Relaxed point defects in Li4Ca2Si2S3 (R-3m)

Each is one defect in a periodic cell, named by the atoms that it adds and removes. Nearby atoms may have rearranged, and its site needn't be the most stable one. Unless it was free, the lattice is the bulk crystal's, which may come from another functional.

One S vacancy (Ca14Li28S20Si14), relaxed in r2SCAN:
76
Lattice="9.8314 -3.4057 0 -17.6966 -3.4057 0 -21.6291 5.6762 -15.4981" pbc="T T T"
Si -33.429 1.137 -14.965
Si -29.496 1.133 -14.965
Si -25.563 1.14 -14.978
Si -21.628 1.136 -14.966
Si -17.693 1.132 -14.977
Si -23.601 4.538 -14.977
Si -19.663 4.541 -14.964
Li -25.562 3.404 -13.555
Li -31.466 -0.026 -13.513
Li -27.508 0.014 -13.513
Li -23.615 0.016 -13.514
Li -19.639 0.008 -13.513
Li -21.652 3.417 -13.513
Li -17.696 3.38 -13.513
Li -33.431 1.136 -11.979
Li -29.495 1.131 -11.979
Li -21.626 1.137 -11.979
Li -17.637 1.101 -11.957
Li -13.825 1.1 -11.956
Li -9.832 1.135 -11.979
Li -25.562 1.203 -11.958
S -27.519 0.012 -11.098
S -23.603 0.013 -11.099
S -19.648 -0.001 -11.099
S -11.814 0.002 -11.098
S -17.691 3.391 -11.098
S -13.772 3.392 -11.099
Ca -25.562 -1.134 -9.428
Ca -21.629 -1.135 -9.43
Ca -17.703 -1.14 -9.407
Ca -13.758 -1.139 -9.407
Ca -9.83 -1.136 -9.428
Ca -15.731 2.278 -9.407
Ca -11.799 2.269 -9.427
S -19.662 -2.269 -7.755
S -15.73 -2.268 -7.754
S -11.799 -2.27 -7.755
S -17.695 1.133 -7.754
S -13.766 1.134 -7.754
S -9.831 1.135 -7.754
S -5.898 1.135 -7.755
Ca -17.696 -3.407 -6.081
Ca -13.764 -3.406 -6.08
Ca -19.663 0 -6.08
Ca -15.73 0 -6.079
Ca -11.796 0.001 -6.081
Ca -7.866 0.001 -6.081
Ca -3.932 0 -6.08
S -15.731 -4.541 -4.403
S -11.797 -4.541 -4.402
S -17.696 -1.135 -4.402
S -13.763 -1.135 -4.402
S -9.83 -1.135 -4.402
S -5.899 -1.134 -4.402
S -1.966 -1.134 -4.402
Li -19.663 -2.268 -3.528
Li -15.732 -2.271 -3.527
Li -11.795 -2.27 -3.528
Li -7.866 -2.272 -3.528
Li -3.932 -2.27 -3.524
Li 0.002 -2.271 -3.527
Li 3.933 -2.268 -3.527
Li -11.798 -4.537 -1.979
Li -7.867 -4.542 -1.979
Li -3.932 -4.549 -1.987
Li -9.828 -1.136 -1.979
Li -5.906 -1.13 -1.986
Li -1.958 -1.13 -1.986
Li 1.967 -1.134 -1.979
Si -9.832 -5.674 -0.526
Si -5.899 -5.677 -0.527
Si -11.794 -2.269 -0.527
Si -7.865 -2.273 -0.527
Si -3.932 -2.27 -0.544
Si 0.003 -2.27 -0.527
Si 3.934 -2.268 -0.527
